Relaxed surfaces of WMgB (Cmcm)

Miller indices refer to the conventional cell with roughly a = 3.2 Å, b = 16.5 Å, c = 3.1 Å. A slab's termination, or an adsorbate's site, needn't be the most stable one. Unless it was free, the lattice is the bulk crystal's, which may come from another functional.

A (010) slab (4 B, 4 Mg and 4 W atoms), relaxed in r2SCAN:
12
Lattice="3.0985 0 0 0 3.13 0 0 0 29.1512" pbc="T T F"
Mg 2.324 0 7.383
W 0.775 1.565 9.219
B 2.324 0 9.905
B 0.775 0 10.957
W 2.324 1.565 11.629
Mg 0.775 0 13.499
Mg 2.324 1.565 15.652
W 0.775 0 17.522
B 2.324 1.565 18.194
B 0.775 1.565 19.246
W 2.324 0 19.932
Mg 0.775 1.565 21.768

A (010) slab (2 B, 2 Mg and 2 W atoms), relaxed in RPBE:
6
Lattice="3.1215 0 0 0 3.1589 0 0 0 20.9681" pbc="T T F"
Mg 2.341 0 7.386
W 0.78 1.579 9.266
B 2.341 0 9.959
B 0.78 0 11.009
W 2.341 1.579 11.702
Mg 0.78 0 13.582

A (010) slab with H added as an adsorbate (8 B, 1 H, 8 Mg and 8 W atoms), relaxed in RPBE with the first 12 atoms held:
25
Lattice="0 6.3178 0 -6.243 -3.1589 0 0 0 20.9681" pbc="T T F"
Mg -3.902 0 6.136
Mg -0.78 0 6.136
Mg -3.902 3.159 6.136
Mg -0.78 3.159 6.136
W -5.463 -1.579 8.016
W -5.463 1.579 8.016
W -2.341 1.579 8.016
W -2.341 4.738 8.016
B -3.902 0 8.709
B -0.78 0 8.709
B -3.902 3.159 8.709
B -0.78 3.159 8.709
B -5.459 0.001 9.758
B -2.345 0.001 9.758
B -5.459 3.157 9.758
B -2.345 3.157 9.758
W -0.775 1.579 10.436
W -0.786 4.738 10.436
W -3.902 -1.579 10.481
W -3.902 1.579 10.454
H -3.902 -1.579 12.305
Mg -5.495 0.04 12.322
Mg -2.309 0.04 12.322
Mg -5.495 3.119 12.322
Mg -2.309 3.119 12.322

A (010) slab with H added as an adsorbate (8 B, 1 H, 8 Mg and 8 W atoms), relaxed in RPBE with the first 12 atoms held:
25
Lattice="0 6.3178 0 -6.243 -3.1589 0 0 0 20.9681" pbc="T T F"
Mg -3.902 0 6.136
Mg -0.78 0 6.136
Mg -3.902 3.159 6.136
Mg -0.78 3.159 6.136
W -5.463 -1.579 8.016
W -5.463 1.579 8.016
W -2.341 1.579 8.016
W -2.341 4.738 8.016
B -3.902 0 8.709
B -0.78 0 8.709
B -3.902 3.159 8.709
B -0.78 3.159 8.709
B -5.471 0 9.756
B -2.333 0 9.756
B -5.472 3.159 9.771
B -2.332 3.159 9.771
W -3.902 -1.576 10.42
W -3.902 1.576 10.42
W -0.78 1.579 10.471
W -0.78 4.738 10.471
Mg -5.47 0 12.31
Mg -2.333 0 12.31
Mg -5.336 3.159 12.473
Mg -2.468 3.159 12.473
H -3.902 3.159 13.875

A (010) slab with CO added as an adsorbate (8 B, 1 C, 8 Mg, 1 O and 8 W atoms), relaxed in RPBE with the first 12 atoms held:
26
Lattice="0 6.3178 0 -6.243 -3.1589 0 0 0 20.9681" pbc="T T F"
Mg -3.902 0 6.136
Mg -0.78 0 6.136
Mg -3.902 3.159 6.136
Mg -0.78 3.159 6.136
W -5.463 -1.579 8.016
W -5.463 1.579 8.016
W -2.341 1.579 8.016
W -2.341 4.738 8.016
B -3.902 0 8.709
B -0.78 0 8.709
B -3.902 3.159 8.709
B -0.78 3.159 8.709
B -5.448 0.002 9.756
B -2.356 0.002 9.756
B -5.448 3.157 9.756
B -2.356 3.157 9.756
W -0.781 1.579 10.425
W -0.78 4.738 10.425
W -3.902 1.579 10.453
W -3.902 -1.579 10.623
Mg -5.543 0.101 12.359
Mg -2.261 0.101 12.359
Mg -5.543 3.057 12.359
Mg -2.261 3.057 12.359
C -3.902 -1.579 12.553
O -3.902 -1.579 13.827

A (010) slab with CO added as an adsorbate (8 B, 1 C, 8 Mg, 1 O and 8 W atoms), relaxed in RPBE with the first 12 atoms held:
26
Lattice="0 6.3178 0 -6.243 -3.1589 0 0 0 20.9681" pbc="T T F"
Mg -3.902 0 6.136
Mg -0.78 0 6.136
Mg -3.902 3.159 6.136
Mg -0.78 3.159 6.136
W -5.463 -1.579 8.016
W -5.463 1.579 8.016
W -2.341 1.579 8.016
W -2.341 4.738 8.016
B -3.902 0 8.709
B -0.78 0 8.709
B -3.902 3.159 8.709
B -0.78 3.159 8.709
B -5.448 0 9.754
B -2.356 0.001 9.763
B -5.448 3.159 9.754
B -2.357 3.159 9.763
W -0.78 1.58 10.421
W -0.772 4.738 10.426
W -3.919 1.579 10.457
W -3.912 -1.578 10.617
Mg -2.281 0.1 12.347
Mg -2.284 3.061 12.346
Mg -5.569 0.09 12.409
Mg -5.565 3.073 12.4
C -4.017 -1.569 12.543
O -4.412 -1.546 13.769

A (010) slab with CO added as an adsorbate (8 B, 1 C, 8 Mg, 1 O and 8 W atoms), relaxed in RPBE with the first 12 atoms held:
26
Lattice="0 6.3178 0 -6.243 -3.1589 0 0 0 20.9681" pbc="T T F"
Mg -3.902 0 6.136
Mg -0.78 0 6.136
Mg -3.902 3.159 6.136
Mg -0.78 3.159 6.136
W -5.463 -1.579 8.016
W -5.463 1.579 8.016
W -2.341 1.579 8.016
W -2.341 4.738 8.016
B -3.902 0 8.709
B -0.78 0 8.709
B -3.902 3.159 8.709
B -0.78 3.159 8.709
B -5.463 0 9.76
B -2.346 0 9.762
B -5.462 3.159 9.758
B -2.335 3.159 9.762
W -3.907 -1.586 10.448
W -3.908 1.586 10.448
W -0.774 1.573 10.449
W -0.774 4.745 10.449
Mg -5.462 0.001 12.322
Mg -2.348 0 12.313
Mg -2.335 3.159 12.313
Mg -5.463 3.16 12.381
C -5.388 3.11 14.63
O -5.332 3.072 15.784
